Relaxed structures: Im-3m Li(100) on P4/nmm Ta2Se(001)

1 cell of Li(100) on 1 of Ta2Se(001), with [010] along [100]; the film is strained by −3.1% and −3.1% in the plane and +6.3% along its normal. The learned potential PET-MAD placed the film on the substrate, for up to three pairs of terminations. DFT then relaxed up to 6 Å on each side of the interface, with the rest of the substrate held and the rest of the film rigid, and the same atoms of each slab alone.

The interface (Li7Se4Ta8), relaxed in r2SCAN+rVV10:
19
Lattice="3.3664 0 0 0 3.3664 0 0 0 43.2" pbc="T T F"
Se 3.364 1.685 6.628
Ta 1.68 3.363 7.836
Ta 0.001 1.684 9.439
Ta 1.683 0 10.958
Ta 0 1.683 12.585
Se 1.683 0 13.798
Se 0 1.683 16.575
Ta 1.683 0 17.788
Ta 0 1.683 19.415
Ta 1.683 0 20.934
Ta 0.001 1.682 22.562
Se 1.684 3.366 23.803
Li 0.001 3.348 25.67
Li 1.687 1.658 27.596
Li 0.007 3.334 29.326
Li 1.694 1.645 31.097
Li 0.01 3.332 32.891
Li 1.694 1.655 34.705
Li 0.01 3.341 36.65

The strained slab of Im-3m Li(100) alone (Li7), relaxed in r2SCAN+rVV10:
7
Lattice="3.3664 0 0 0 3.3664 0 0 0 25.6" pbc="T T F"
Li 0.016 3.341 7.254
Li 1.698 1.648 9.192
Li 0.015 3.325 11.009
Li 1.698 1.636 12.793
Li 0.014 3.323 14.588
Li 1.698 1.646 16.402
Li 0.014 3.332 18.346
